Relaxed point defects in Nb2C (P-31m)

Each is one defect in a periodic cell, named by the atoms that it adds and removes. Nearby atoms may have rearranged, and its site needn't be the most stable one. Unless it was free, the lattice is the bulk crystal's, which may come from another functional.

One interstitial C atom (C25Nb48), relaxed in r2SCAN with the lattice free:
73
Lattice="0 0 9.9205 5.4325 9.4094 0 -10.865 0 0" pbc="T T T"
C -8.153 4.693 0
C -2.72 4.71 0
C 0.01 9.406 0
C -5.432 9.406 0.13
Nb -6.343 1.587 1.235
Nb -0.923 1.597 1.235
Nb -9.064 3.116 1.235
Nb -3.637 3.118 1.235
Nb -6.316 4.696 1.235
Nb -0.883 4.708 1.235
Nb -3.631 6.288 1.235
Nb 1.795 6.286 1.235
Nb -6.356 7.806 1.235
Nb -0.911 7.816 1.235
Nb -3.584 9.406 1.235
Nb 1.832 9.406 1.235
C -8.139 1.571 2.477
C -2.725 1.571 2.477
C -5.432 3.133 2.477
C 0.001 3.144 2.477
C -5.432 6.259 2.477
C 0.001 6.27 2.477
C -2.706 7.832 2.477
C 2.707 7.832 2.477
Nb -9.941 1.597 3.718
Nb -4.521 1.587 3.718
Nb -7.227 3.118 3.718
Nb -1.8 3.116 3.718
Nb -4.548 4.696 3.718
Nb 0.884 4.707 3.718
Nb -7.232 6.288 3.718
Nb -1.794 6.286 3.718
Nb -4.508 7.806 3.718
Nb 0.912 7.816 3.718
Nb -1.831 9.406 3.718
Nb 3.585 9.406 3.718
C -5.432 9.406 4.823
C -8.143 4.71 4.953
C -2.711 4.693 4.953
C -0.009 9.406 4.953
Nb -6.35 1.584 6.201
Nb -0.905 1.566 6.2
Nb -9.063 3.117 6.157
Nb -3.631 3.113 6.201
Nb -6.314 4.703 6.201
Nb -0.882 4.7 6.201
Nb -3.631 6.286 6.157
Nb 1.801 6.291 6.201
Nb -6.338 7.837 6.2
Nb -0.918 7.819 6.201
Nb -3.62 9.406 6.2
Nb 1.831 9.406 6.157
C -8.15 1.564 7.437
C -2.714 1.564 7.437
C -5.432 3.133 7.437
C 0.001 3.131 7.437
C -5.432 6.272 7.437
C 0.001 6.27 7.437
C -2.718 7.839 7.437
C 2.719 7.839 7.437
C -5.432 9.406 7.437
Nb -9.959 1.566 8.673
Nb -4.514 1.584 8.673
Nb -7.233 3.113 8.673
Nb -1.801 3.117 8.717
Nb -4.55 4.703 8.673
Nb 0.883 4.7 8.673
Nb -7.233 6.286 8.717
Nb -1.8 6.291 8.673
Nb -4.526 7.837 8.673
Nb 0.919 7.819 8.673
Nb -1.829 9.406 8.717
Nb 3.621 9.406 8.673
